Trigonal Y3Sc3Zn2N2 from first principles

Y3Sc3Zn2N2 was derived from Sc3ZnN (Pm-3m; itself a constructed crystal) by making a 1 + 1 superlattice of Sc and Y (111) planes (on the ordered crystal's own axes).

r2SCAN: meta-GGA DFT (our DFT code), gave the structure
HSE06: hybrid DFT (our DFT code), at the r2SCAN geometry
PBEsol: plane-wave DFT (our DFT code), relaxed for itself

Computing times, on virtual CPUs of a shared Intel Xeon server
Method | k-points | One run
r2SCAN (our DFT code) | 7×7×7 | 2 min on 1 CPU
r2SCAN (VASP) | 7×7×7 | not given
PBEsol (our DFT code) | 7×7×7 | 50 s on 1 CPU
r2SCAN-L (VASP) | 7×7×7 | not given
rSCAN (VASP) | 7×7×7 | not given
HSE06 (our DFT code) | 7×7×7 | 2.6 min on 8 CPUs
One run is the wall time to compute the 10-atom cell from scratch, at fixed geometry with those k-points, plus any analysis of its bands, orbitals and charges, which differs between methods.

A machine-learned potential finds that this structure, once disturbed, distorts and gains at least 21 meV per atom. HSE06 tends to make a metal's bands too wide and its moments too large, so a GGA is often nearer to measurement. The density of states is a broadened average over interpolated bands, and can be 20% or more from the value at the Fermi level itself.

Formation energy (eV/atom): r2SCAN gives −0.993, PBEsol gives −0.924
Volume per atom (Å³): r2SCAN gives 19.21, PBEsol gives 18.65
Bulk modulus (GPa): PBEsol gives 98
Density of states within 0.4 eV of E_F (states/eV per atom): r2SCAN gives 0.72, HSE06 gives 0.56, PBEsol gives 0.82
Shear modulus (GPa): PBEsol gives 70
Debye temperature from elasticity (K): PBEsol gives 464

It has no band gap in r2SCAN, and the states at the Fermi level are mainly Sc d and Y d. It has none in HSE06 either.

At 0 K, PBEsol finds it unstable, with imaginary vibration at the zone centre (down to 80i cm⁻¹).

The crystal is trigonal (R-3m). Its primitive cell in POSCAR format:
Y3Sc3Zn2N2
1.0
-6.4782 0 0
0 -3.7402 -5.2864
3.2391 -5.6103 0
N Y Sc Zn
2 3 3 2
Direct
0.7599 0.7204 0.5197
0.2401 0.2796 0.4803
0.5 0 0.5
0.5 0 0
0 0 0.5
0 0.5 0.5
0 0.5 0
0.5 0.5 0.5
0 0 0
0.5 0.5 0